Relaxed structures from a DFT study of interstitial H near the interface of amorphous Al2O3 on amorphous InGaZn4O7

They can include metastable forms and reference structures, such as a clean host or a free molecule. Learned potentials proposed many of the starting structures, and made any amorphous part.

A periodic cell (Al104Ga22HIn22O310Zn88, charge -1), relaxed in HSE06:
547
Lattice="11 11 0 -11 11 0 0 0 25.5228" pbc="T T T"
Zn 3.501 4.329 0.004
Al 3.627 12.334 0.045
Zn 3.56 15.382 0.029
Zn 0.802 1.544 0.109
O -2.404 7.769 0.19
Zn 0.581 12.337 0.186
O 5.508 14.855 0.169
O -2.476 18.711 0.176
Al -0.406 4.659 0.347
Zn 2.3 6.958 0.31
Al -0.357 15.558 0.349
Zn -0.45 7.91 0.44
Zn -5.908 8.673 0.395
Zn 5.061 8.707 0.368
Zn 2.205 17.995 0.392
Zn -0.523 18.844 0.433
Ga -4.424 11.476 0.47
Ga 6.657 11.486 0.511
O -4.003 9.703 0.553
O 7.031 9.729 0.578
In -3.547 16.796 0.628
In -3.471 5.85 0.673
O -7.804 8.885 0.737
O 3.165 8.833 0.756
H -4.931 15.614 1.103
O 3.052 5.601 1.382
O -4.992 7.216 1.421
O 5.939 7.322 1.408
Zn 8.712 13.274 1.355
O 3.015 16.618 1.406
O -6.943 12.865 1.478
Zn -2.327 13.058 1.51
O 3.99 12.836 1.701
O -0.451 1.569 1.754
O -0.466 12.472 1.856
O -3.175 3.946 2.026
O -0.134 4.507 2.115
O 0.883 7.586 2.104
In 7.734 8.389 2.115
In -3.226 8.465 2.103
O -4.18 12.243 2.098
O 6.924 12.345 2.112
O -0.086 15.449 2.126
O 0.929 18.569 2.121
In 5.773 14.171 2.253
Zn 4.518 6.484 2.384
In -5.157 14.179 2.356
O -3.015 14.578 2.407
Zn 4.474 17.503 2.366
Zn 1.413 5.686 2.54
O -2.576 17.425 2.502
O -2.385 6.573 2.558
Zn -8.569 8.917 2.574
Zn 2.4 8.867 2.615
Zn 10.72 10.859 2.621
Zn 1.396 16.656 2.571
Zn -0.198 10.835 2.834
Ga -7.842 12.013 2.825
O -9.276 10.723 2.903
O -1.415 20.29 2.906
O -1.433 9.341 2.968
Zn 0.383 2.777 3.127
O 1.748 10.648 3.088
Ga 3.1 11.943 3.066
Zn 0.349 13.772 3.179
O 4.917 15.859 3.289
O 4.885 4.886 3.398
In -2.031 4.806 3.61
Zn -0.474 7.681 3.554
O -7.172 7.913 3.603
O 3.826 7.9 3.63
O 7.016 9.571 3.643
Zn -0.369 18.743 3.595
O 2.252 2.446 3.695
O -4.011 9.55 3.655
In -2.023 15.793 3.693
O -6.617 11.025 3.779
O 2.222 13.434 3.808
O 4.463 11.009 3.854
Zn -4.687 11.582 3.851
Zn 6.368 11.634 3.86
O 1.978 5.45 4.432
Zn -5.679 8.91 4.44
Zn 5.318 8.944 4.436
O -5.467 13.508 4.399
O 5.591 13.534 4.363
O 2.019 16.472 4.448
In 3.468 3.839 4.637
Ga -2.327 10 4.611
Ga 8.702 9.997 4.558
In 3.486 14.85 4.622
O -0.752 3.379 4.665
O 10.309 11.168 4.675
Zn -5.204 5.712 4.813
O -0.694 11.141 4.811
O -0.701 14.374 4.771
O 0.95 8.363 4.882
Zn -9.865 10.443 4.932
Zn -5.212 16.725 4.896
O -0.971 17.323 4.945
O 1.011 19.462 4.898
O -1.021 6.297 5.012
Zn 2.64 7.296 5.075
Zn 2.665 18.32 5.077
O -3.387 5.006 5.267
Zn 1.045 10.307 5.251
O -3.309 11.415 5.35
O 7.731 11.398 5.367
O -3.37 16.039 5.368
O -4.631 7.357 5.571
O 6.389 7.389 5.582
In 0.408 4.824 5.716
Zn -6.753 11.495 5.659
Zn 4.301 11.476 5.734
In 0.449 15.853 5.743
O -2.051 8.617 5.797
O -2.002 19.627 5.767
Ga -2.849 6.848 5.896
Zn 9.449 12.528 5.902
Zn -1.544 12.574 5.919
Ga -2.834 17.874 5.919
O -6.349 15.617 6.123
O 4.678 15.643 6.07
O 5.11 9.739 6.206
O -5.926 9.755 6.167
O -8.605 11.202 6.183
O 2.449 11.241 6.228
In -4.546 14.212 6.202
In 6.481 14.227 6.179
In -0.233 7.929 6.603
In -0.185 19.009 6.607
O 1.805 3.559 6.665
O 1.86 14.602 6.695
O 3.268 7.724 6.852
Zn -4.38 10.818 6.891
Zn 6.668 10.79 6.91
O 3.279 18.717 6.858
Zn 1.519 1.635 7.04
O -5.646 12.448 7.009
O 5.416 12.454 7.037
Zn 1.541 12.687 7.023
O 8.22 13.458 7.134
Zn 5.355 8.126 7.239
Zn -5.655 8.153 7.235
O -2.809 13.43 7.155
O 0.579 6.147 7.414
Zn -8.217 9.592 7.423
Zn 2.809 9.586 7.448
O 0.58 17.19 7.406
O 0.764 9.483 7.471
O -0.299 1.429 7.59
O -0.271 12.493 7.605
O -2.25 6.894 7.727
O -2.241 17.917 7.741
O 0.813 20.356 7.72
Zn 4.699 5.099 8.001
Zn 4.699 16.134 7.953
Zn 2.347 6.78 8.235
O -4.726 15.034 8.22
O 6.266 15.045 8.185
Zn 2.335 17.823 8.263
O -4.245 9.643 8.428
Zn -1.292 2.844 8.539
Ga 1.973 3.824 8.518
O 5.613 6.748 8.549
O -5.384 6.765 8.54
O 6.789 9.64 8.457
Zn -1.289 13.87 8.547
Ga 2.001 14.844 8.547
Zn 0.055 10.843 8.634
Zn -6.758 12.178 8.573
Zn 4.252 12.188 8.579
Zn 0.057 21.824 8.678
Zn -3.686 5.631 8.836
Zn -3.989 13.357 8.815
Zn 6.999 13.364 8.791
Zn -3.67 16.631 8.829
Zn -0.75 5.716 8.945
O -7.155 10.296 8.922
O 3.86 10.304 8.932
O -8.441 13.11 8.893
O 2.582 13.13 8.922
Zn -0.73 16.74 8.945
O 3.112 5.111 9.121
In -2.674 8.516 9.111
O 3.146 16.132 9.122
In 8.357 8.514 9.151
O -2.208 4.465 9.342
O 0.394 3.995 9.408
O 0.424 15.04 9.433
O -2.185 15.477 9.353
O -1.492 10.129 9.676
O 9.511 10.133 9.727
O 2.366 7.743 9.851
O -5.309 12.407 9.935
O 5.693 12.414 9.941
O 2.431 18.69 9.929
Zn -5.296 10.246 10.087
Zn 5.712 10.238 10.091
O 8.562 13.041 10.081
O -2.423 13.051 10.089
O -0.536 7.12 10.261
O -9.818 10.979 10.293
O 1.181 10.971 10.251
O -0.526 18.118 10.289
O -3.455 7.107 10.406
Zn -5.471 7.288 10.401
Zn 5.548 7.275 10.409
O -3.445 18.095 10.423
In -8.147 9.614 10.687
In 2.857 9.616 10.688
Ga -2.425 11.371 10.813
Ga 8.562 11.376 10.84
In -8.84 12.697 10.99
In 2.148 12.698 10.992
Ga -2.578 3.682 11.101
Ga 1.1 7.262 11.057
Ga -2.566 14.689 11.116
Ga 1.107 18.264 11.091
Zn 3.476 5.101 11.239
O 4.765 8.838 11.244
Zn 3.473 16.128 11.225
O -6.224 8.858 11.251
Zn 0.4 4.396 11.373
Zn -0.211 9.968 11.373
O -3.819 10.397 11.364
O 7.171 10.392 11.385
Ga -5.585 13.471 11.4
Ga 5.405 13.48 11.397
O -4.382 14.892 11.377
O 6.606 14.9 11.359
Zn 0.409 15.416 11.398
Zn -0.209 20.987 11.427
O -7.287 14.18 11.488
O 3.708 14.199 11.531
Zn -2.01 6.967 11.716
Zn -2.004 17.955 11.739
O -1.404 4.937 11.838
O -7.5 11.316 11.818
O 3.481 11.319 11.82
O -1.399 15.939 11.87
O 1.705 5.765 12.041
O 4.953 6.136 11.95
O -6.054 6.159 11.954
O 1.198 8.815 12.031
O 1.711 16.775 12.09
O 1.2 19.818 12.057
O 0.728 2.659 12.154
O -1.197 11.422 12.159
O 9.782 11.434 12.194
O 0.724 13.665 12.158
O -1.604 8.665 12.638
O -1.594 19.648 12.668
Zn -4.532 5.306 12.777
Zn -4.524 16.299 12.8
O -2.545 2.649 12.899
O -2.53 13.638 12.909
Zn 4.725 7.843 12.981
Zn -6.272 7.869 12.988
Zn -3.263 9.597 13.029
Zn 7.74 9.574 13.036
Ga -0.815 1.989 13.133
O -5.364 12.638 13.14
O 5.625 12.635 13.137
Ga -0.81 12.966 13.11
Al -6.876 11.542 13.419
Al 4.108 11.547 13.421
O -3.009 6.246 13.612
O -3 17.243 13.64
Zn 0.014 8.601 13.675
Zn 0.022 19.579 13.708
Zn -1.343 5.292 13.786
Zn -1.328 16.303 13.826
O 2.989 7.541 13.865
O 3.019 18.556 13.92
Al 1.986 6.076 14.017
Zn 1.565 2.697 14.145
O -4.659 8.342 14.116
O 6.324 8.321 14.11
Ga -3.881 13.426 14.131
Ga 7.104 13.427 14.117
Zn -6.686 14.255 14.108
Zn 4.289 14.271 14.059
Al 2.02 17.094 14.06
O 2.727 4.436 14.216
O 0.199 6.691 14.199
Zn 1.545 13.723 14.171
O 4.213 9.998 14.335
O -7.815 12.67 14.277
O 3.167 12.681 14.271
O 6.167 15.073 14.334
O 2.724 15.454 14.268
O 0.243 17.686 14.289
O 0.185 1.265 14.437
O -0.452 3.753 14.381
O -6.773 10.004 14.352
O 0.18 12.268 14.429
O -0.438 14.769 14.421
O -4.819 15.067 14.358
O 7.203 10.62 14.623
O -3.791 10.653 14.621
O 1.226 9.649 14.828
O 1.232 20.646 14.833
Al 2.84 8.93 14.926
Al -3.435 7.325 14.97
Al -8.15 8.953 14.973
Al -3.449 18.323 14.995
Al -5.214 9.781 15.27
Al 5.769 9.758 15.258
Al -10.641 11.008 15.562
Al 0.356 11.017 15.559
O -1.959 7.839 15.834
O -3.217 12.902 15.792
O 7.772 12.874 15.77
O 1.775 6.003 15.943
O -2.004 18.861 15.883
O 4.328 5.7 15.992
Al 0.15 6.729 16.025
O -1.298 10.441 15.965
O 9.71 10.439 15.98
Al -2.888 11.197 16
Al 8.109 11.168 15.993
O 4.35 16.706 16.038
O 1.862 17.046 16.044
Al -0.238 3.795 16.099
Al 2.935 4.457 16.124
Al -0.238 14.801 16.139
Al -5.121 15.779 16.076
Al 5.882 15.78 16.05
Al 0.227 17.73 16.114
O -4.162 6.373 16.24
O -6.421 14.248 16.186
O 4.576 14.248 16.162
Al 2.979 15.438 16.173
O -4.204 17.373 16.243
O 1.49 3.249 16.253
O 1.494 14.278 16.284
O -0.932 5.433 16.559
O 3.165 8.42 16.566
O -7.84 8.487 16.631
O -5.672 11.18 16.573
O 5.318 11.163 16.557
O -0.883 16.45 16.626
O -4.659 8.908 16.71
O 6.301 8.883 16.705
O -3.631 4.151 16.951
O 0.318 8.204 17.045
Al -1.28 8.979 16.962
O -3.617 15.165 16.999
Al -1.279 19.982 16.994
O -10.063 11.51 17.061
O 0.899 11.558 17.057
Al 4.834 12.783 17.11
O 0.331 19.23 17.094
O -1.165 2.878 17.207
Al -6.178 12.787 17.151
O -1.164 13.902 17.26
Al 3.509 6.51 17.392
Al 3.458 17.51 17.415
Al 1.619 1.986 17.529
Al -2.511 5.399 17.492
Al 1.613 13.011 17.544
Al 7.954 13.549 17.506
Al -3.063 13.549 17.556
Al -2.453 16.365 17.565
O -3.278 11.018 17.738
O 7.721 10.958 17.729
Al 6.409 7.448 17.802
Al -4.608 7.475 17.808
Al 1.906 8.67 17.805
O 3.023 4.766 17.889
O 3.281 12.536 17.94
Al 1.915 19.732 17.89
Al 6.057 10.228 17.978
Al -4.938 10.259 17.998
O -7.729 12.517 17.98
O 3.066 15.735 17.956
O 6.165 13.332 18.201
O -4.856 13.344 18.254
O 5.011 6.546 18.428
O -6.018 6.596 18.447
O -3.252 6.604 18.568
O 2.404 7.217 18.59
O -3.237 17.59 18.586
O 2.37 18.227 18.633
O -1.534 9.434 18.659
O -1.502 20.431 18.701
O 2.201 10.049 18.819
O 1.059 2.955 18.895
O 1.086 13.941 18.939
O -1.88 4.57 19.035
O -8.798 10.084 18.964
O 8.79 12.874 19.044
Al -0.833 3.083 19.052
O -5.002 8.828 19.089
O 5.978 8.808 19.086
O -2.215 12.901 19.093
Al -0.81 14.078 19.113
O -1.845 15.575 19.118
Al -2.075 11.142 19.24
Al 8.924 11.12 19.238
Al 3.321 11.341 19.246
O 5.078 11.123 19.323
Al 2.455 4.225 19.427
O -5.927 11.121 19.352
Al -7.684 11.39 19.369
Al 2.509 15.188 19.512
Al 5.729 14.088 19.714
Al -5.343 14.083 19.771
O -4.568 4.685 20.036
O 1.088 5.322 20.018
Al -1.009 8.496 20.042
O -7.159 14.129 20.027
Al -2.83 5.613 20.125
Al -5.827 5.928 20.07
Al 5.165 5.915 20.075
O 0.716 8.418 20.111
O 3.937 14.079 20.106
O -4.585 15.667 20.063
O 1.122 16.294 20.074
Al -0.983 19.515 20.108
Al -2.834 16.625 20.169
Al 2.018 6.977 20.294
O -0.336 11.251 20.261
O 10.683 11.253 20.31
Al 2.009 17.964 20.345
O 0.74 19.441 20.25
O -1.666 6.979 20.438
Al 1.17 10.144 20.407
O -1.672 17.998 20.481
O 3.504 5.633 20.56
Al -5.955 8.628 20.563
Al 5.04 8.627 20.574
Al -9.79 10.181 20.576
O -3.26 10.833 20.555
O 7.748 10.802 20.557
O 3.563 16.539 20.63
O 2.438 11.415 20.781
O -0.543 3.066 20.883
O 3.297 8.364 20.945
Al -4.915 11.35 20.904
Al 6.098 11.332 20.86
O -0.478 14.024 20.949
O -7.668 8.279 20.961
O -8.492 11.455 20.976
O 5.91 13.058 21.137
O -5.133 7.14 21.179
O 5.839 7.134 21.191
O -5.316 13.029 21.192
Al 0.537 4.364 21.348
Al 0.555 15.363 21.428
Al -0.329 1.48 21.642
O -1.498 9.171 21.617
O -5.705 9.967 21.667
O 5.298 9.972 21.658
Al -0.259 12.423 21.668
O -1.52 20.171 21.675
Al 4.267 13.61 21.842
Al -7.042 13.695 21.803
O 2.158 3.766 21.985
O -2.598 5.513 21.995
O 2.169 14.746 22.036
O -2.638 16.528 22.027
O 1.806 6.672 22.094
O 1.837 17.605 22.139
Al -1.966 7.272 22.162
Al -2.588 10.479 22.209
Al 8.398 10.493 22.233
Al -1.982 18.28 22.211
O 0.95 10.049 22.342
Al 3.244 5.386 22.438
O -10.082 10.113 22.491
O -1.754 12.102 22.535
O 9.182 12.134 22.5
O -6.349 15.187 22.539
Al 3.272 16.3 22.502
Al 2.348 11.313 22.57
Al -7.987 8.02 22.735
Al 2.945 8.105 22.71
O 3.961 12.136 22.765
O 4.708 15.044 22.825
O 0.911 1.752 22.894
O -0.172 4.786 22.931
Al -8.773 11.422 22.895
O 1.066 12.599 22.929
O -3.347 7.872 23.011
O -4.154 11.285 22.965
O 6.819 11.319 22.99
O -0.231 15.804 22.967
O 4.164 6.864 23.125
Al -5.009 7.153 23.072
Al 5.936 7.156 23.097
O 7.614 7.824 23.082
O -7.264 12.452 23.078
O 4.226 17.766 23.136
O -0.565 7.481 23.244
Al -2.04 4.576 23.346
O -3.435 14.325 23.32
Al -2.066 15.554 23.346
O -0.566 18.48 23.283
Al -0.386 9.293 23.356
O -7.647 9.735 23.416
Al -5.873 10.347 23.424
Al 5.072 10.551 23.383
O 7.559 14.38 23.412
Al -0.408 20.294 23.445
O 3.248 9.852 23.474
Al 7.878 12.658 23.546
Al 0.828 6.381 23.631
Al -3.095 12.616 23.57
Al 1.377 3.398 23.741
Al -5.059 15.07 23.742
Al 0.819 17.338 23.661
Al 1.629 14.255 23.772
O -2.039 9.916 23.869
O 8.931 9.928 23.905
O 2.255 5.115 24.022
Al 6.035 15.191 24.012
O -5.204 8.76 24.099
O 5.749 8.861 24.084
O 2.266 16.061 24.083
O -4.49 5.849 24.219
O 1.921 7.879 24.189
O -4.631 16.721 24.186
O 1.957 18.825 24.202
Al -3.274 8.844 24.549
Al 7.673 8.861 24.569
O 2.99 13.715 24.779
Al -8.873 9.542 24.914
O -8.843 11.332 24.909
O 0.021 3.226 24.986
Al 2.105 9.572 24.991
O -5.953 11.285 24.997
O -5.927 14.164 24.975
O 2.455 2.776 25.055
O -1.979 4.906 25.091
O 0.29 9.54 25.064
O 5.05 11.389 25.089
Al -7.125 12.687 25.058
O 0.357 14.148 25.084
O -1.972 15.724 25.13
O 0.298 20.434 25.148
O -2.993 12.427 25.289
O 7.996 12.474 25.261
O 0.368 6.167 25.408
O 0.331 17.119 25.431
O 2.186 11.306 25.507
